Relaxed structures: HfCr6P4

In HfCr6P4, one P atom in 12 (6-fold site) was replaced by As or Sb. All runs used one cell of 33 atoms, in which the atoms and the lattice relaxed.

As substituting for P (6-fold site) in HfCr6P4 (P-6m2), 1 in 12, spin-polarized, relaxed in PBEsol (doubtful):
33
Lattice="7.0152 -0.0056 3.1785 -3.5124 6.0725 3.1785 -3.5034 -6.068 3.18" pbc="T T T"
Cr -1.332 -3.284 3.085
Hf -3.439 -6.023 3.192
P -3.482 -2.032 3.178
P 3.504 -2.024 3.179
Hf 0.039 -0.023 3.179
Cr -2.144 2.834 3.184
P 0.018 4.031 3.18
Cr 3.445 0.444 3.321
Cr 2.177 2.795 3.273
P -5.15 1.098 4.709
P -1.9 1.08 4.741
P -3.512 3.918 4.72
P -1.53 -4.928 4.776
As 1.516 -4.921 4.769
Cr -3.473 -3.645 4.766
Cr 3.523 -3.63 4.764
P -0.001 -2.279 4.762
Cr 2.093 -1.251 4.779
Cr -4.893 -1.221 4.769
Cr -2.084 -1.239 4.772
Cr 4.921 -1.21 4.759
P 1.865 1.076 4.816
P 5.13 1.099 4.796
Cr -0.004 2.415 4.777
P 3.489 3.905 4.827
Cr 1.393 4.836 4.772
Cr -1.383 4.884 4.757
Cr -3.578 0.443 6.219
Cr -2.175 2.867 6.216
Hf -0.007 -0.079 6.346
Cr 3.488 0.434 6.353
Cr 2.14 2.809 6.358
Cr 1.339 -3.198 6.498

Sb substituting for P (6-fold site) in HfCr6P4 (P-6m2), 1 in 12, spin-polarized, relaxed in r2SCAN (doubtful):
33
Lattice="7.1254 0.0066 3.4162 -3.557 6.1741 3.4162 -3.5747 -6.1916 3.4298" pbc="T T T"
Cr -2.169 2.843 3.332
Cr -1.373 -3.324 3.42
Cr 1.374 -3.109 3.35
P -3.438 -1.945 3.449
Hf -0.025 0.009 3.421
Cr 2.188 2.844 3.421
P -0.039 3.943 3.392
Cr -3.55 0.449 3.51
Cr 3.375 0.358 3.492
Hf -3.464 6.117 3.462
Cr -3.595 -3.714 5.014
Cr 1.387 4.779 5.039
Cr -1.373 4.913 5.035
P -1.711 -5.104 5.141
Sb 1.585 -5.047 5.136
P -0.014 -2.165 5.13
Cr -4.947 -1.276 5.136
Cr 4.985 -1.213 5.07
P -5.253 1.068 5.075
P -1.87 1.148 5.099
P -3.597 3.992 5.088
Cr 3.676 -3.592 5.219
Cr 2.18 -1.268 5.223
P 5.192 1.045 5.159
P 1.865 1.119 5.17
Cr -0.018 2.456 5.188
P 3.57 4.015 5.183
Cr -2.16 -1.228 5.257
Cr -3.624 0.432 6.629
Hf 0.092 -0.059 6.796
Cr 2.165 2.866 6.837
P 0.02 4.104 6.837
Cr 1.361 -3.27 7.058

Sb substituting for P (6-fold site) in HfCr6P4 (P-6m2), 1 in 12, spin-polarized, relaxed in PBEsol (doubtful):
33
Lattice="7.0613 -0.0212 3.196 -3.549 6.1047 3.196 -3.511 -6.0812 3.193" pbc="T T T"
Cr -1.336 -3.311 3.121
P -3.465 -2.023 3.2
P 3.537 -2.041 3.195
Hf 0.042 -0.023 3.195
Cr -2.181 2.866 3.209
P 0.02 4.014 3.19
Cr 2.2 2.814 3.269
Cr 3.396 0.406 3.417
P -5.192 1.125 4.702
P -3.577 3.959 4.732
P -1.52 -4.957 4.814
Sb 1.512 -4.926 4.791
Cr -3.482 -3.658 4.783
Cr 3.621 -3.612 4.794
P 0.023 -2.284 4.769
Cr 2.129 -1.266 4.817
Cr -4.9 -1.224 4.791
Cr -2.083 -1.234 4.8
Cr 4.966 -1.198 4.78
P -1.933 1.091 4.773
P 5.151 1.109 4.813
Cr -0.028 2.405 4.806
Cr 1.39 4.776 4.792
Cr -1.387 4.895 4.769
P 1.845 1.099 4.854
P 3.492 3.914 4.884
Cr -3.683 0.419 6.185
Cr -2.202 2.963 6.169
Hf 0.053 -0.151 6.365
Hf -6.902 0.055 6.414
Cr 3.49 0.436 6.377
Cr 2.13 2.827 6.391
Cr 1.347 -3.121 6.594
